Relaxed structures from a DFT study of the intrinsic stacking fault on (111) in a random zinc-blende ZnSe0.75S0.25 alloy

They can include metastable forms and reference structures, such as a clean host or a free molecule. Learned potentials proposed many of the starting structures, and made any amorphous part.

The alloy (18 S, 54 Se and 72 Zn atoms), relaxed in r2SCAN:
144
Lattice="11.8718 -6.8542 0 0 13.7083 0 -1.9786 1.1424 19.4078" pbc="T T T"
Zn 11.804 -4.614 0.374
Zn 9.885 -1.263 0.375
Zn 7.915 2.276 0.388
Zn 2.012 5.714 0.413
Zn 6.03 5.784 0.434
Zn 9.879 5.79 0.358
Zn -0.02 9.13 0.428
Zn 3.959 9.151 0.405
Zn 1.884 12.616 0.366
Zn 5.925 -1.15 0.522
Zn 3.969 2.3 0.493
Zn 7.981 9.098 0.462
S 7.922 -4.569 2.845
Se 9.856 -1.201 2.829
Se 2.001 -1.115 2.814
Se -0.009 2.291 2.832
S 3.982 2.269 2.846
Se 7.874 2.267 2.835
Se 9.859 5.758 2.825
S 5.93 -1.155 2.861
Se 2.017 5.7 2.863
Se 5.955 5.743 2.882
Se -0.017 9.134 2.864
Se 3.989 9.14 2.855
Zn 6.011 -3.397 3.592
Zn 4.028 0.032 3.593
Zn 7.849 -0.047 3.615
Zn 2.053 3.369 3.622
Zn 5.872 3.416 3.643
Zn 9.854 3.452 3.649
Zn -0.019 6.812 3.643
Zn 1.99 10.297 3.641
Zn 9.831 -3.488 3.7
Zn 0.005 0 3.654
Zn 7.909 6.949 3.737
Zn 3.972 6.863 3.768
Se 3.968 0.008 6.047
Se 5.968 10.231 6.05
S 9.866 -3.465 6.053
Se -0.031 0.025 6.09
Se 7.911 -0.021 6.061
Se 1.989 3.437 6.074
Se 5.927 3.484 6.094
Se 9.867 3.473 6.093
Se 0.007 6.816 6.079
S 3.994 6.837 6.121
S 7.894 6.892 6.096
Se 1.995 10.258 6.078
Zn -0.085 4.486 6.841
Zn 9.81 8.033 6.848
Zn 3.99 -2.29 6.874
Zn 7.972 -2.335 6.854
Zn 1.98 1.147 6.911
Zn 5.94 1.171 6.895
Zn 9.897 1.156 6.863
Zn 7.907 4.682 6.922
Zn 2.055 7.933 6.853
Zn 5.935 7.928 6.901
Zn 0.017 11.43 6.903
Zn 3.942 4.633 6.957
Se 7.907 -2.31 9.296
Se 5.931 1.202 9.332
Se 9.884 1.164 9.304
Se 0.014 4.539 9.297
S 3.991 4.578 9.312
S 7.871 4.618 9.282
S 5.935 7.942 9.263
Se 2.024 7.965 9.295
Se 9.856 7.983 9.298
Se 0 11.441 9.344
Se 3.965 11.406 9.323
Se 1.989 1.159 9.361
Zn 5.923 5.719 10.044
Zn 5.941 -1.113 10.118
Zn 9.899 -1.148 10.112
Zn 7.923 2.405 10.082
Zn 2.061 5.659 10.083
Zn 9.801 5.668 10.092
Zn 0.026 9.128 10.113
Zn 4.053 9.075 10.086
Zn 7.822 9.078 10.079
Zn 1.997 -1.134 10.218
Zn -0.032 2.265 10.194
Zn 3.955 2.378 10.172
Se 9.909 -1.169 12.547
S 0.021 2.26 12.54
S 3.917 2.269 12.529
Se 7.9 2.307 12.535
Se 2.012 5.671 12.534
Se 5.914 5.697 12.505
Se 9.905 5.716 12.543
Se 3.967 9.141 12.538
Se 7.919 9.13 12.525
S 1.986 -1.085 12.563
Se 5.892 -1.114 12.563
Se 0.015 9.168 12.555
Zn 9.969 -3.493 13.326
Zn 0.05 0.037 13.299
Zn 7.914 -0.005 13.35
Zn 1.973 3.345 13.289
Zn 5.836 3.38 13.306
Zn 0.032 6.851 13.333
Zn 1.999 10.393 13.306
Zn 5.948 -3.417 13.378
Zn 3.886 0.057 13.362
Zn 9.885 3.432 13.421
Zn 7.901 6.841 13.365
Zn 3.967 6.857 13.432
S 3.934 0.012 15.73
Se 2.004 3.412 15.738
Se 5.914 3.416 15.747
Se 1.993 10.31 15.75
Se 9.893 -3.441 15.782
Se 0.007 -0.002 15.759
Se 7.903 0.001 15.796
S 9.89 3.418 15.764
Se 7.89 6.844 15.808
Se 0.026 6.872 15.77
S 3.986 6.866 15.785
Se 5.92 10.28 15.82
Zn 5.841 1.101 16.547
Zn 7.964 4.508 16.536
Zn 2.068 7.985 16.532
Zn -0.064 11.382 16.535
Zn 3.952 -2.179 16.574
Zn 2.044 1.109 16.58
Zn 9.899 1.21 16.557
Zn 0.02 4.561 16.582
Zn 3.956 4.649 16.555
Zn 7.915 -2.296 16.673
Zn 5.872 7.972 16.667
Zn 9.892 7.986 16.657
Se 4.005 -2.281 19.036
S 7.905 -2.347 19.029
Se 1.976 1.145 19.032
Se 5.921 1.102 19.002
Se 9.883 1.118 19.006
Se -0.018 4.541 19.03
Se 3.956 4.616 19.012
Se 7.914 4.6 18.987
Se 2.026 8.001 18.983
S 5.957 8.032 19.028
S 9.851 8.013 19.007
Se -0.025 11.435 18.986

The alloy (18 S, 54 Se and 72 Zn atoms), relaxed in r2SCAN:
144
Lattice="11.8718 -6.8542 0 0 13.7083 0 0 -2.2847 19.408" pbc="T T T"
Zn 7.979 -4.608 0.427
Zn 11.802 -4.625 0.365
Zn 9.881 -1.249 0.369
Zn 1.882 -1.092 0.39
Zn 3.976 2.301 0.417
Zn 7.919 2.288 0.419
Zn 11.847 2.285 0.447
Zn 1.995 5.711 0.394
Zn 6.035 5.759 0.419
Zn 3.959 9.162 0.378
Zn 5.927 -1.145 0.525
Zn 9.895 5.775 0.464
S 7.922 -4.587 2.797
Se 11.828 -4.616 2.823
Se 9.849 -1.173 2.822
Se 1.962 -1.121 2.843
Se 1.972 5.713 2.841
S 9.892 5.73 2.846
Se 3.994 9.164 2.824
S 5.952 -1.162 2.866
Se 3.994 2.275 2.866
Se 7.92 2.302 2.874
Se 11.837 2.319 2.886
Se 5.987 5.716 2.863
Zn 9.818 -3.48 3.614
Zn 6.03 -3.409 3.582
Zn 4.027 -0.053 3.636
Zn 7.852 -0.019 3.644
Zn 1.957 3.395 3.633
Zn 3.977 6.865 3.64
Zn 7.993 6.905 3.603
Zn 11.801 -6.9 3.703
Zn 11.834 -0.001 3.655
Zn 9.868 3.529 3.725
Zn 1.996 10.288 3.652
Zn 5.952 3.434 3.769
Se 5.956 -3.423 6.04
S 11.842 -6.889 6.055
Se 9.886 -3.452 6.058
Se 3.97 0.011 6.085
Se 11.845 0.035 6.098
Se 7.91 0.054 6.095
Se 1.984 3.388 6.072
S 5.972 3.412 6.122
S 9.867 3.469 6.089
Se 3.973 6.827 6.078
Se 7.945 6.812 6.056
Se 1.954 10.308 6.09
Zn 1.893 1.06 6.842
Zn 11.788 4.605 6.841
Zn 9.95 -5.761 6.861
Zn 3.968 -2.284 6.908
Zn 7.92 -2.257 6.899
Zn 9.887 1.257 6.917
Zn 4.03 4.503 6.853
Zn 7.912 4.504 6.9
Zn 0.001 4.573 6.866
Zn 1.995 8.002 6.898
Zn 5.965 7.993 6.878
Zn 5.926 1.207 6.958
Se 9.885 -5.736 9.301
Se 11.861 -2.267 9.306
Se 7.91 -2.225 9.335
Se 1.993 1.114 9.298
S 5.971 1.154 9.313
S 9.85 1.193 9.279
Se 3.999 4.539 9.296
S 7.912 4.518 9.262
Se 11.833 4.557 9.292
Se 1.977 8.015 9.34
Se 5.941 7.981 9.326
Se 3.971 -2.267 9.359
Zn 7.903 2.295 10.044
Zn 7.917 -4.541 10.122
Zn 9.902 -1.02 10.079
Zn 4.041 2.233 10.085
Zn 11.779 2.243 10.089
Zn 0.005 2.277 10.118
Zn 6.028 5.65 10.086
Zn 2.002 5.703 10.112
Zn 9.8 5.65 10.078
Zn 1.947 -1.163 10.189
Zn 5.934 -1.047 10.172
Zn 3.972 9.149 10.219
S 2.001 -1.169 12.536
S 5.899 -1.158 12.528
Se 9.883 -1.124 12.532
Se 3.994 2.244 12.536
Se 7.894 2.27 12.505
Se 5.944 5.715 12.538
Se 9.896 5.7 12.524
Se 0.012 9.142 12.54
Se 7.871 -4.546 12.566
Se 0.016 2.253 12.553
Se 1.992 5.74 12.554
S 3.964 9.196 12.564
Zn 0.076 -0.073 13.327
Zn 3.952 -0.084 13.287
Zn 7.821 -0.049 13.302
Zn 2.012 3.425 13.331
Zn 3.975 6.966 13.307
Zn 2.026 10.319 13.298
Zn 5.866 -3.369 13.357
Zn 9.892 -3.434 13.351
Zn 11.862 0.006 13.424
Zn 5.948 3.433 13.434
Zn 9.881 3.411 13.366
Zn 7.927 6.859 13.384
S 5.915 -3.411 15.724
Se 3.983 -0.017 15.735
Se 7.903 -0.01 15.743
Se 11.867 -6.879 15.783
Se 9.877 -3.424 15.797
S 11.863 -0.003 15.767
Se 2.003 3.449 15.768
S 5.97 3.445 15.787
Se 9.87 3.416 15.811
Se 7.899 6.845 15.827
Se 3.967 6.883 15.751
Se 1.979 10.281 15.758
Zn 5.943 1.222 16.532
Zn 4.047 4.557 16.535
Zn 1.911 7.958 16.537
Zn 4.02 -2.326 16.573
Zn 7.817 -2.319 16.551
Zn 1.992 1.134 16.566
Zn 9.943 1.089 16.555
Zn 0.002 4.642 16.554
Zn 5.93 8.105 16.56
Zn 9.894 -5.721 16.669
Zn 7.863 4.536 16.688
Zn 11.865 4.551 16.675
S 9.888 -5.765 19.024
Se 3.949 -2.298 19.024
Se 7.895 -2.308 19.009
Se 11.854 -2.293 19.001
Se 1.948 1.114 19.01
Se 5.951 1.18 18.982
Se 9.891 1.185 19.012
Se 4.006 4.569 18.987
S 11.82 4.57 19.029
Se 1.945 8.013 18.988
Se 5.984 8.01 19.018
S 7.959 4.587 19.054

The alloy (18 S, 54 Se and 72 Zn atoms), relaxed in r2SCAN:
144
Lattice="11.8718 -6.8542 0 0 13.7083 0 1.9786 1.1424 19.408" pbc="T T T"
Zn 5.921 -1.147 0.425
Zn 3.962 2.3 0.415
Zn 11.852 2.28 0.428
Zn 1.998 5.699 0.401
Zn 6.045 5.774 0.421
Zn 9.884 5.795 0.371
Zn 7.98 9.093 0.356
Zn 3.953 9.162 0.387
Zn 1.873 12.625 0.393
Zn 11.813 -4.615 0.483
Zn 9.891 -1.249 0.458
Zn 7.926 2.277 0.483
S 9.891 -1.174 2.818
S 7.938 2.261 2.839
Se 1.95 5.672 2.848
Se 9.893 5.742 2.842
Se 3.94 9.144 2.836
Se 7.954 9.126 2.821
Se 1.93 12.613 2.849
S 11.861 -4.569 2.858
Se 5.969 -1.125 2.856
Se 3.962 2.3 2.861
Se 11.826 2.267 2.863
Se 5.984 5.707 2.866
Zn 9.953 -3.398 3.599
Zn 11.794 -0.056 3.611
Zn 8.007 0.024 3.589
Zn 6.025 3.375 3.633
Zn 9.817 3.425 3.635
Zn 3.95 6.831 3.643
Zn 5.958 10.274 3.635
Zn 3.961 -0.001 3.655
Zn 1.911 3.372 3.689
Zn 11.838 6.944 3.735
Zn 1.944 10.303 3.658
Zn 7.937 6.865 3.774
Se 7.933 0.01 6.045
S 1.947 3.388 6.047
Se 9.918 -3.475 6.053
Se 3.927 0.022 6.093
Se 11.862 -0.024 6.058
Se 5.952 3.442 6.082
Se 9.883 3.489 6.088
Se 3.969 6.818 6.079
S 7.954 6.84 6.124
S 11.844 6.89 6.094
Se 5.957 10.249 6.074
Se 1.957 10.323 6.099
Zn 1.892 1.177 6.842
Zn 3.869 4.485 6.836
Zn 7.944 -2.287 6.876
Zn 11.927 -2.336 6.853
Zn 5.941 1.146 6.906
Zn 9.899 1.177 6.896
Zn 11.864 4.68 6.92
Zn 6.015 7.931 6.861
Zn 9.892 7.93 6.906
Zn 1.98 8.003 6.86
Zn 3.98 11.426 6.901
Zn 7.904 4.637 6.964
Se 7.919 -2.301 9.324
Se 11.861 -2.312 9.295
Se 1.94 1.126 9.293
Se 9.887 1.205 9.333
Se 3.969 4.539 9.293
S 7.948 4.582 9.317
S 11.827 4.616 9.28
S 9.891 7.943 9.266
Se 1.966 8.013 9.302
Se 5.981 7.966 9.301
Se 3.959 11.438 9.342
Se 5.947 1.16 9.358
Zn 9.881 5.72 10.048
Zn 11.78 -4.633 10.078
Zn 9.897 -1.112 10.116
Zn 11.88 2.404 10.082
Zn 1.982 5.703 10.113
Zn 6.014 5.658 10.084
Zn 3.978 9.126 10.112
Zn 8.01 9.078 10.091
Zn 1.887 12.52 10.086
Zn 5.952 -1.132 10.22
Zn 3.924 2.264 10.19
Zn 7.91 2.38 10.172
Se 11.878 -4.584 12.523
S 3.981 2.261 12.537
S 7.875 2.273 12.528
Se 11.861 2.304 12.535
Se 1.995 5.683 12.549
Se 5.968 5.674 12.534
Se 9.875 5.699 12.508
Se 7.929 9.144 12.543
Se 1.993 12.564 12.537
S 5.946 -1.083 12.565
Se 9.851 -1.114 12.561
Se 3.969 9.166 12.554
Zn 4.004 0.037 13.293
Zn 5.931 3.349 13.291
Zn 2.054 3.357 13.322
Zn 9.797 3.38 13.302
Zn 3.988 6.852 13.338
Zn 5.953 10.392 13.299
Zn 9.915 -3.415 13.382
Zn 11.872 -0.008 13.351
Zn 7.848 0.062 13.36
Zn 11.867 6.836 13.368
Zn 7.923 6.857 13.43
Zn 1.97 10.285 13.429
S 7.899 0.022 15.727
Se 5.961 3.42 15.741
Se 9.877 3.415 15.743
Se 5.939 10.304 15.741
Se 9.893 -3.425 15.823
Se 3.951 -0.001 15.752
Se 11.859 -0.002 15.798
Se 1.971 3.409 15.778
Se 11.86 6.839 15.812
Se 3.979 6.873 15.777
S 7.938 6.862 15.782
S 1.971 10.272 15.773
Zn 7.903 -2.181 16.533
Zn 6.023 7.982 16.54
Zn 3.889 11.386 16.536
Zn 5.991 1.105 16.554
Zn 9.811 1.11 16.56
Zn 11.916 4.506 16.554
Zn 3.962 4.558 16.577
Zn 7.926 4.645 16.556
Zn 9.835 7.963 16.642
Zn 1.977 8.063 16.566
Zn 11.889 -2.287 16.7
Zn 1.978 1.141 16.679
S 13.805 -5.674 19.036
Se 7.95 -2.287 18.983
Se 5.91 1.138 18.998
Se 9.906 1.121 19.02
Se 3.913 4.533 19.024
Se 7.941 4.601 19.014
Se 11.861 4.601 19.009
Se 1.959 7.974 19.016
Se 5.982 7.994 18.995
S 9.923 8.014 18.995
Se 3.924 11.449 18.988
S 11.893 -2.328 19.062

The alloy (18 S, 54 Se and 72 Zn atoms), relaxed in r2SCAN:
144
Lattice="11.8718 -6.8542 0 0 13.7083 0 0 -2.2847 19.4079" pbc="T T T"
Zn 9.891 -5.72 0.421
Zn 3.976 -2.294 0.385
Zn 11.79 -2.329 0.359
Zn 1.887 1.092 0.375
Zn 9.883 1.171 0.404
Zn 3.95 4.556 0.416
Zn 7.921 4.647 0.393
Zn 11.852 4.659 0.406
Zn 1.988 8 0.389
Zn 6.031 7.962 0.356
Zn 7.987 -2.329 0.468
Zn 5.934 1.153 0.509
S 9.887 -5.701 2.803
Se 3.997 -2.262 2.826
S 7.929 -2.279 2.824
Se 11.822 -2.298 2.809
Se 1.95 1.117 2.828
Se 1.989 7.998 2.833
Se 5.995 8.011 2.805
S 5.948 1.136 2.864
Se 9.853 1.145 2.852
Se 3.988 4.53 2.862
Se 7.912 4.557 2.853
Se 11.841 4.602 2.864
Zn 9.813 -3.471 3.586
Zn 6.018 -3.389 3.606
Zn 4.013 0.048 3.629
Zn 7.849 -0.048 3.611
Zn 11.854 -0.001 3.648
Zn 1.952 3.422 3.627
Zn 4 6.854 3.635
Zn 7.996 6.875 3.626
Zn 1.992 10.311 3.645
Zn 11.786 -6.798 3.698
Zn 5.962 3.335 3.73
Zn 9.881 3.421 3.752
Se 9.883 -3.45 6.041
S 11.834 -6.864 6.055
Se 5.944 -3.418 6.062
Se 3.96 0.034 6.084
Se 7.907 0.044 6.076
Se 11.856 0.037 6.095
Se 1.986 3.4 6.071
S 5.979 3.387 6.096
S 9.872 3.439 6.109
Se 3.984 6.829 6.076
Se 7.943 6.8 6.077
Se 1.949 10.315 6.086
Zn 4.046 4.498 6.838
Zn 11.783 4.617 6.828
Zn 9.942 -5.75 6.869
Zn 3.957 -2.266 6.907
Zn 7.92 -2.259 6.898
Zn 11.87 -2.279 6.864
Zn 1.884 1.078 6.854
Zn 9.887 1.232 6.929
Zn 7.911 4.484 6.896
Zn 2.004 8.007 6.896
Zn 5.967 7.994 6.893
Zn 5.93 1.197 6.962
Se 9.882 -5.733 9.307
Se 11.86 -2.269 9.303
Se 7.912 -2.227 9.334
Se 1.99 1.117 9.306
S 5.974 1.149 9.314
S 9.849 1.182 9.286
Se 4.007 4.535 9.283
S 7.91 4.51 9.261
Se 11.833 4.56 9.283
Se 1.981 8.015 9.336
Se 5.94 7.98 9.338
Se 3.966 -2.262 9.359
Zn 7.904 2.29 10.049
Zn 7.916 -4.539 10.128
Zn 9.903 -1.027 10.09
Zn 4.043 2.233 10.081
Zn 11.781 2.245 10.08
Zn 0.002 2.279 10.124
Zn 6.03 5.644 10.089
Zn 9.798 5.647 10.072
Zn 2.007 5.7 10.099
Zn 1.941 -1.162 10.193
Zn 5.934 -1.05 10.172
Zn 3.97 9.153 10.221
S 1.998 -1.164 12.54
S 5.898 -1.156 12.528
Se 9.882 -1.125 12.541
Se 3.993 2.248 12.531
Se 7.895 2.268 12.509
Se 1.995 5.741 12.542
Se 5.945 5.712 12.542
Se 9.898 5.701 12.518
Se 0.015 9.144 12.532
Se 7.87 -4.542 12.571
Se 0.013 2.258 12.559
S 3.964 9.199 12.568
Zn 0.071 -0.07 13.331
Zn 3.951 -0.079 13.283
Zn 7.818 -0.049 13.308
Zn 2.012 3.428 13.328
Zn 3.975 6.966 13.304
Zn 2.026 10.322 13.3
Zn 5.866 -3.365 13.362
Zn 9.889 -3.434 13.364
Zn 11.869 0.008 13.415
Zn 5.947 3.429 13.437
Zn 9.885 3.413 13.36
Zn 7.931 6.86 13.38
S 5.918 -3.408 15.728
Se 3.979 -0.011 15.731
Se 7.899 -0.016 15.75
Se 3.966 6.877 15.748
Se 11.858 -6.874 15.789
Se 9.874 -3.429 15.811
Se 1.999 3.449 15.764
S 5.965 3.432 15.792
Se 9.878 3.415 15.803
Se 7.907 6.842 15.822
S 0.001 6.851 15.758
Se 1.98 10.285 15.761
Zn 9.947 1.084 16.53
Zn 5.939 1.211 16.548
Zn 0 4.645 16.544
Zn 4.044 4.551 16.532
Zn 1.917 7.962 16.534
Zn 5.934 8.1 16.537
Zn 4.021 -2.316 16.563
Zn 7.82 -2.321 16.568
Zn 1.986 1.137 16.558
Zn 9.888 -5.721 16.692
Zn 7.863 4.528 16.661
Zn 11.867 4.558 16.673
S 9.876 -5.765 19.048
Se 3.953 -2.269 19.006
Se 7.895 -2.311 19.026
Se 11.858 -2.29 18.984
Se 1.949 1.123 18.996
Se 5.952 1.152 19
Se 9.896 1.174 18.975
Se 3.996 4.568 18.98
S 7.962 4.578 19.015
S 11.819 4.588 19.024
Se 1.952 8.022 18.982
Se 5.983 8 18.983

The alloy (18 S, 54 Se and 72 Zn atoms), relaxed in r2SCAN:
144
Lattice="11.8718 -6.8542 0 0 13.7083 0 1.9786 1.1424 19.408" pbc="T T T"
Zn 11.792 -2.338 0.375
Zn 1.881 1.1 0.396
Zn 9.882 1.163 0.386
Zn 3.933 4.557 0.412
Zn 7.921 4.664 0.376
Zn 11.861 4.666 0.39
Zn 1.988 8.001 0.392
Zn 6.037 7.955 0.377
Zn 9.887 7.982 0.444
Zn 3.975 11.412 0.384
Zn 7.989 -2.335 0.463
Zn 5.932 1.147 0.485
S 7.938 -2.293 2.816
Se 11.826 -2.316 2.829
S 5.949 1.126 2.834
Se 9.853 1.135 2.831
Se 7.912 4.593 2.831
Se 11.861 4.624 2.842
Se 1.989 8.007 2.836
Se 6.009 7.994 2.833
S 9.878 7.993 2.833
Se 3.998 11.443 2.826
Se 1.942 1.133 2.856
Se 3.954 4.532 2.856
Zn 9.814 -3.484 3.603
Zn 7.849 -0.06 3.588
Zn 11.855 -0.008 3.632
Zn 4.012 0.051 3.613
Zn 5.959 3.343 3.629
Zn 3.995 6.852 3.64
Zn 6.023 10.315 3.598
Zn 1.949 3.423 3.714
Zn 9.89 3.435 3.656
Zn 8.001 6.874 3.731
Zn 11.783 6.911 3.732
Zn 1.988 10.319 3.654
Se 5.962 10.258 6.049
Se 9.892 -3.492 6.062
Se 3.931 0.04 6.063
Se 7.9 -0.01 6.051
Se 11.878 -0.014 6.075
S 1.953 3.406 6.067
Se 5.944 3.436 6.084
Se 9.899 3.481 6.106
Se 3.981 6.826 6.081
S 7.968 6.833 6.095
S 11.832 6.884 6.097
Se 1.963 10.329 6.1
Zn 11.911 -2.338 6.84
Zn 1.889 1.18 6.822
Zn 6.034 7.938 6.838
Zn 7.931 -2.296 6.905
Zn 5.93 1.147 6.928
Zn 9.885 1.16 6.88
Zn 3.876 4.498 6.856
Zn 7.907 4.633 6.946
Zn 11.872 4.68 6.938
Zn 9.886 7.92 6.922
Zn 1.996 8.013 6.875
Zn 3.99 11.442 6.881
Se 7.918 -2.302 9.345
Se 11.856 -2.312 9.287
Se 1.942 1.127 9.279
Se 9.883 1.199 9.324
Se 3.971 4.545 9.307
S 7.95 4.581 9.305
S 11.832 4.615 9.292
S 9.891 7.939 9.276
Se 1.972 8.017 9.312
Se 5.989 7.969 9.283
Se 3.964 11.445 9.326
Se 5.943 1.162 9.372
Zn 11.784 -4.632 10.073
Zn 9.898 -1.111 10.123
Zn 11.876 2.399 10.082
Zn 1.975 5.703 10.114
Zn 6.022 5.665 10.08
Zn 9.881 5.715 10.051
Zn 3.99 9.133 10.101
Zn 8.01 9.073 10.099
Zn 1.894 12.524 10.084
Zn 5.948 -1.131 10.228
Zn 3.917 2.266 10.193
Zn 7.913 2.382 10.169
Se 11.878 -4.582 12.518
S 3.974 2.262 12.54
S 7.876 2.271 12.527
Se 11.857 2.299 12.536
Se 5.972 5.675 12.531
Se 9.872 5.693 12.511
Se 7.925 9.139 12.549
Se 3.974 9.169 12.544
Se 1.995 12.568 12.534
S 5.94 -1.084 12.573
Se 9.849 -1.115 12.567
Se 1.99 5.683 12.551
Zn 4.002 0.04 13.303
Zn 5.929 3.347 13.282
Zn 2.049 3.358 13.33
Zn 9.795 3.376 13.308
Zn 3.989 6.854 13.325
Zn 5.954 10.391 13.308
Zn 9.912 -3.419 13.379
Zn 11.869 -0.01 13.362
Zn 7.844 0.061 13.361
Zn 11.864 6.838 13.359
Zn 7.925 6.855 13.44
Zn 1.972 10.285 13.414
S 7.893 0.018 15.729
Se 5.959 3.417 15.731
Se 9.877 3.413 15.75
Se 9.888 -3.433 15.821
Se 3.954 0.004 15.762
Se 11.855 -0.003 15.809
Se 1.964 3.41 15.786
Se 11.858 6.844 15.803
Se 3.983 6.878 15.764
S 7.945 6.862 15.793
S 1.979 10.276 15.758
Se 5.947 10.305 15.751
Zn 7.913 -2.182 16.542
Zn 11.926 4.512 16.529
Zn 6.025 7.98 16.537
Zn 1.981 8.068 16.545
Zn 3.895 11.388 16.529
Zn 5.995 1.111 16.564
Zn 9.799 1.104 16.558
Zn 3.965 4.564 16.554
Zn 7.918 4.64 16.55
Zn 11.87 -2.294 16.698
Zn 1.973 1.137 16.676
Zn 9.843 7.963 16.655
S 13.796 -5.684 19.029
Se 7.961 -2.289 18.991
Se 9.873 1.107 19.013
Se 5.919 1.157 19.008
Se 3.923 4.546 18.991
Se 7.926 4.584 19.002
Se 11.876 4.603 18.974
Se 1.97 7.982 18.987
Se 5.978 7.998 18.986
S 9.943 8.016 19.008
Se 3.932 11.446 18.976
S 11.858 -2.345 19.056

The alloy (18 S, 54 Se and 72 Zn atoms), relaxed in r2SCAN:
144
Lattice="11.8718 -6.8542 0 0 13.7083 0 -1.9786 1.1424 19.408" pbc="T T T"
Zn 3.979 -2.299 0.386
Zn 11.785 -2.338 0.375
Zn 1.891 1.1 0.358
Zn 9.885 1.163 0.383
Zn 3.941 4.57 0.414
Zn 7.92 4.666 0.378
Zn 1.998 7.991 0.413
Zn 6.027 7.951 0.393
Zn 9.877 7.995 0.441
Zn -0.009 11.512 0.368
Zn 7.991 -2.339 0.481
Zn 5.933 1.148 0.49
Se 4.004 -2.266 2.827
S 7.935 -2.301 2.84
Se 1.964 1.136 2.807
S 5.948 1.135 2.842
Se 9.857 1.131 2.826
Se -0.063 4.532 2.829
Se 7.912 4.601 2.832
S 9.856 8.016 2.83
Se -0.005 11.459 2.815
Se 3.967 4.56 2.86
Se 2.009 7.98 2.862
Se 5.981 7.987 2.853
Zn 6.017 -3.403 3.616
Zn 7.847 -0.058 3.583
Zn -0.082 0.065 3.619
Zn 4.01 0.05 3.613
Zn 1.959 3.426 3.646
Zn 5.955 3.355 3.638
Zn 9.889 3.434 3.64
Zn -0.017 6.839 3.636
Zn 1.995 10.306 3.637
Zn 9.811 -3.475 3.671
Zn 7.983 6.884 3.731
Zn 4.001 6.843 3.76
S 9.856 -3.462 6.037
Se 7.907 -0.026 6.04
Se -0.046 0.04 6.066
Se 3.958 0.017 6.067
Se 1.973 3.453 6.096
Se 5.947 3.472 6.093
Se 9.88 3.463 6.09
Se 0.012 6.82 6.078
S 4.005 6.832 6.116
S 7.908 6.873 6.095
Se 5.958 10.229 6.072
Se 1.995 10.26 6.078
Zn 2.063 7.933 6.849
Zn 3.983 -2.284 6.889
Zn 7.967 -2.333 6.852
Zn 9.894 1.147 6.86
Zn 1.963 1.155 6.91
Zn 5.945 1.164 6.902
Zn -0.105 4.494 6.852
Zn 3.954 4.626 6.948
Zn 7.923 4.669 6.932
Zn 5.947 7.917 6.897
Zn 9.805 8.041 6.85
Zn 0.018 11.443 6.892
Se 7.906 -2.307 9.294
Se 5.933 1.199 9.337
Se 9.881 1.161 9.301
Se 0.007 4.544 9.305
S 3.994 4.576 9.306
S 7.874 4.614 9.289
S 5.937 7.938 9.261
Se 2.027 7.966 9.29
Se 9.855 7.987 9.297
Se 0 11.448 9.333
Se 3.961 11.407 9.335
Se 1.982 1.162 9.362
Zn 5.924 5.717 10.046
Zn 5.941 -1.115 10.124
Zn 9.892 -1.146 10.122
Zn 7.924 2.402 10.089
Zn 2.063 5.658 10.076
Zn 9.803 5.671 10.089
Zn 0.026 9.132 10.098
Zn 4.055 9.072 10.087
Zn 7.82 9.08 10.076
Zn 1.992 -1.13 10.223
Zn -0.036 2.268 10.199
Zn 3.953 2.377 10.168
S 0.02 2.261 12.545
S 3.918 2.268 12.525
Se 7.903 2.302 12.541
Se 2.016 5.672 12.528
Se 5.916 5.693 12.507
Se 9.908 5.715 12.539
Se 3.971 9.138 12.54
Se 7.921 9.128 12.52
Se 0.017 9.17 12.541
Se 9.908 -1.169 12.557
S 1.985 -1.084 12.568
Se 5.895 -1.116 12.569
Zn 9.965 -3.495 13.331
Zn 0.047 0.039 13.304
Zn 1.974 3.347 13.285
Zn 5.837 3.375 13.306
Zn 0.036 6.856 13.324
Zn 2 10.391 13.302
Zn 5.954 -3.42 13.381
Zn 7.913 -0.008 13.365
Zn 3.889 0.058 13.36
Zn 9.89 3.432 13.418
Zn 7.905 6.84 13.36
Zn 3.969 6.854 13.435
S 3.938 0.014 15.728
Se 1.999 3.417 15.732
Se 5.915 3.409 15.749
Se 1.991 10.307 15.745
Se 9.879 -3.442 15.788
Se -0.006 0.002 15.765
Se 7.899 0.001 15.813
S 9.892 3.423 15.761
Se 7.895 6.844 15.803
Se 0.025 6.881 15.761
S 3.987 6.861 15.79
Se 5.929 10.275 15.822
Zn 3.956 -2.184 16.549
Zn 7.963 4.511 16.524
Zn 2.068 7.983 16.53
Zn -0.059 11.385 16.531
Zn 2.04 1.108 16.556
Zn 5.84 1.102 16.565
Zn 9.898 1.217 16.55
Zn 0.007 4.57 16.555
Zn 3.958 4.64 16.551
Zn 7.91 -2.291 16.694
Zn 5.881 7.963 16.659
Zn 9.882 7.992 16.674
Se 4.009 -2.293 18.999
Se 5.916 1.103 19.022
Se 9.892 1.13 18.993
Se 1.973 1.151 18.997
Se -0.031 4.558 18.991
Se 3.969 4.584 19.003
Se 7.913 4.601 18.967
Se 2.023 8.001 18.979
S 5.978 8.019 19.014
S 9.832 8.026 19.026
Se -0.018 11.435 18.979
S 7.898 -2.34 19.051
